Relaxed structures from a DFT study of these cases:
- Al on Zn's site with added H near the interface of amorphous Al2O3 on amorphous InGaZn4O7
- Al on Zn's site near the interface of amorphous Al2O3 on amorphous InGaZn4O7

They can include metastable forms and reference structures, such as a clean host or a free molecule. Learned potentials proposed many of the starting structures, and made any amorphous part.

A periodic cell (Al52Ga11In11O155Zn44), relaxed in r2SCAN:
273
Lattice="11 0 0 0 11 0 0 0 25.5228" pbc="T T T"
Al 3.611 1.348 0.036
Zn 3.546 4.392 0.071
O 8.54 7.724 0.15
Zn 0.549 1.335 0.193
O 5.51 3.924 0.185
Al 10.669 4.571 0.372
Zn 2.195 6.968 0.434
Zn 5.073 8.604 0.377
Ga 6.635 0.479 0.492
Zn 10.487 7.888 0.456
O 6.988 9.707 0.566
In 7.527 5.773 0.669
O 3.2 8.839 0.798
Zn 8.592 2.284 1.416
O 5.976 7.166 1.426
O 2.962 5.583 1.471
O 3.936 1.89 1.688
O 10.415 1.554 1.807
O 6.845 1.357 2.08
O 7.735 3.956 2.063
O 0.894 7.575 2.106
In 7.737 8.41 2.098
O 10.841 4.456 2.162
In 5.675 3.194 2.316
Zn 4.444 6.489 2.417
O 8.653 6.549 2.525
Zn 1.351 5.659 2.667
Zn 2.398 8.882 2.654
Zn 10.725 10.862 2.699
O 9.565 9.316 2.882
Ga 3.066 0.982 3.05
O 1.696 10.689 2.982
Zn 0.327 2.749 3.191
O 4.793 4.853 3.399
Zn 10.521 7.68 3.541
In 8.949 4.79 3.621
O 6.98 9.568 3.616
O 3.811 7.894 3.66
Zn 6.318 0.603 3.808
O 2.163 2.426 3.849
O 4.393 10.977 3.807
O 5.566 2.475 4.376
Zn 5.301 8.954 4.436
Ga 8.695 10.02 4.526
O 1.842 5.456 4.554
O 10.356 0.141 4.691
O 10.145 3.289 4.691
In 3.322 3.895 4.813
Zn 5.753 5.73 4.847
O 0.984 8.436 4.824
O 9.929 6.346 5.01
Zn 1.131 10.395 5.034
Zn 2.593 7.264 5.117
O 7.773 0.505 5.187
O 7.567 4.971 5.252
O 6.404 7.373 5.535
Zn 4.34 0.538 5.689
Zn 9.462 1.58 5.773
O 8.978 8.7 5.779
Ga 8.19 6.897 5.854
In 0.164 4.77 5.979
O 2.469 0.22 6.176
In 6.519 3.228 6.15
O 4.726 4.609 6.166
O 5.311 9.888 6.15
In 10.827 8.025 6.566
O 1.876 3.596 6.679
O 3.39 7.826 6.795
Zn 6.815 0.074 6.898
O 5.313 1.589 7.038
Zn 1.564 1.675 6.985
O 8.012 2.067 7.223
Zn 5.412 8.287 7.188
O 0.819 6.35 7.374
Zn 2.802 9.625 7.417
O 10.732 1.397 7.462
O 9.745 4.501 7.538
O 0.846 9.411 7.647
O 8.724 7.032 7.713
Zn 4.868 5.171 8.004
Zn 2.526 6.873 8.225
Zn 9.666 2.788 8.294
O 6.576 4.22 8.257
O 6.83 9.859 8.442
Ga 2.078 3.869 8.538
O 5.646 6.903 8.495
Zn 4.219 1.166 8.554
Zn 0.116 10.873 8.61
Zn 7.452 5.851 8.697
Zn 6.929 2.409 8.844
Zn 10.503 5.712 8.818
O 2.571 2.117 8.898
O 3.891 10.289 8.915
O 3.281 5.128 9.107
In 8.349 8.642 9.052
O 0.583 4.083 9.55
O 9.558 10.212 9.677
O 5.657 1.458 9.948
O 2.534 7.672 9.941
O 8.65 2.244 10.045
Zn 5.75 10.305 10.078
O 1.208 10.982 10.247
O 10.517 7.005 10.255
O 7.608 7.114 10.316
Zn 5.555 7.336 10.367
In 2.893 9.63 10.684
Ga 8.634 0.478 10.753
In 2.114 1.738 10.97
Ga 1.151 7.243 11.041
Zn 3.491 5.152 11.185
O 4.854 8.913 11.261
Ga 5.332 2.456 11.439
Ga 8.343 3.487 11.416
O 6.568 3.866 11.397
Zn 0.425 4.413 11.435
Zn 10.816 10.004 11.371
O 7.221 10.552 11.364
O 3.669 3.224 11.557
O 9.512 4.853 11.687
Zn 9.01 6.993 11.658
O 3.472 0.355 11.832
O 4.976 6.188 11.907
O 1.204 8.812 12.005
O 9.865 0.513 12.101
O 1.734 5.772 12.086
O 0.75 2.681 12.24
O 9.408 8.696 12.589
Zn 6.44 5.324 12.79
O 8.413 2.506 13.006
Zn 4.752 7.882 12.97
Zn 7.755 9.655 12.989
O 5.587 1.621 13.172
Ga 10.216 1.98 13.188
Al 4.083 0.519 13.449
O 8.02 6.257 13.542
Zn 0.025 8.595 13.644
Zn 9.678 5.314 13.716
O 3.026 7.53 13.866
Al 2.006 6.071 14.005
Zn 4.289 3.256 14.084
O 6.386 8.361 14.075
Ga 7.029 2.369 14.209
Zn 1.596 2.668 14.164
O 2.72 4.421 14.235
O 0.193 6.674 14.171
O 6.184 4.076 14.339
O 4.232 9.964 14.341
O 3.188 1.632 14.373
O 10.453 3.735 14.363
O 0.197 1.247 14.485
O 7.218 10.688 14.602
O 1.24 9.611 14.828
Al 7.593 7.318 14.936
Al 2.862 8.899 14.952
Al 5.808 9.774 15.247
Al 0.367 10.968 15.587
O 7.773 1.888 15.826
O 9.087 7.799 15.809
O 1.771 6.011 15.939
Al 8.124 0.18 16.012
O 4.318 5.701 16.002
Al 0.134 6.731 16.011
O 9.702 10.404 15.967
Al 10.725 3.77 16.089
Al 2.922 4.458 16.137
Al 5.877 4.792 16.06
O 1.461 3.254 16.244
O 4.595 3.254 16.159
O 6.796 6.394 16.181
O 5.326 0.164 16.553
O 10.087 5.414 16.565
O 3.179 8.398 16.6
O 6.398 8.913 16.688
O 7.375 4.174 16.99
Al 9.721 8.946 16.978
O 0.895 0.516 17.091
Al 4.826 1.787 17.111
O 0.328 8.188 17.064
O 9.83 2.874 17.245
Al 3.514 6.496 17.418
Al 1.602 1.994 17.524
Al 8.556 5.36 17.545
Al 7.939 2.552 17.558
O 7.726 0.005 17.749
Al 6.416 7.456 17.775
Al 1.913 8.643 17.846
O 3.272 1.534 17.936
O 3.031 4.734 17.919
Al 6.067 10.249 17.986
O 6.152 2.338 18.215
O 5.036 6.523 18.419
O 7.786 6.609 18.543
O 2.423 7.19 18.638
O 9.467 9.419 18.671
O 2.221 10.028 18.849
O 1.082 2.938 18.918
O 8.775 1.902 19.107
Al 10.193 3.07 19.108
O 9.163 4.573 19.097
O 5.935 8.807 19.057
O 5.08 0.138 19.333
Al 8.93 0.136 19.252
Al 3.318 0.348 19.26
Al 2.491 4.184 19.482
Al 5.726 3.094 19.732
O 3.925 3.102 20.098
O 6.45 4.688 20.055
O 1.119 5.289 20.077
Al 5.183 5.924 20.078
O 0.72 8.404 20.141
Al 9.993 8.497 20.068
Al 8.172 5.62 20.157
O 10.663 0.246 20.262
Al 2.015 6.954 20.347
Al 1.173 10.138 20.43
O 9.322 6.988 20.465
O 3.558 5.574 20.632
Al 5.016 8.639 20.569
O 7.739 10.79 20.559
O 2.429 0.424 20.799
Al 6.094 0.342 20.884
O 10.525 3.023 20.944
O 3.291 8.328 20.989
O 5.887 2.067 21.157
O 5.844 7.155 21.178
Al 0.558 4.357 21.436
O 9.517 9.18 21.646
Al 10.731 1.423 21.675
O 5.276 9.976 21.661
Al 4.228 2.628 21.852
O 2.182 3.751 22.047
O 8.368 5.537 22.028
O 1.82 6.632 22.152
Al 9.022 7.287 22.195
Al 8.393 10.467 22.231
O 0.936 10.063 22.369
O 9.216 1.118 22.516
Al 3.275 5.328 22.517
Al 2.332 0.312 22.598
O 3.944 1.138 22.773
O 4.701 4.079 22.811
Al 2.962 8.057 22.768
O 1.049 1.614 22.945
O 6.82 0.311 22.984
O 10.776 4.8 22.975
O 7.618 7.943 22.986
Al 5.965 7.211 23.076
O 4.204 6.815 23.156
O 10.43 7.483 23.281
O 7.532 3.371 23.398
Al 8.939 4.572 23.355
Al 10.606 9.299 23.39
Al 5.05 10.547 23.391
Al 7.882 1.652 23.543
O 3.242 9.831 23.494
Al 0.814 6.347 23.681
Al 1.637 3.267 23.785
O 8.954 9.936 23.899
Al 6.02 4.215 24.004
O 2.265 5.084 24.096
O 5.736 8.851 24.089
O 6.538 5.873 24.189
O 1.937 7.845 24.253
Al 7.686 8.872 24.551
O 3.03 2.741 24.748
Al 2.112 9.556 25.028
O 5.033 0.403 25.078
O 0.401 3.166 25.122
O 9.062 4.707 25.137
O 0.286 9.519 25.106
O 8.015 1.451 25.262
O 0.318 6.139 25.442
O 2.165 0.32 25.481
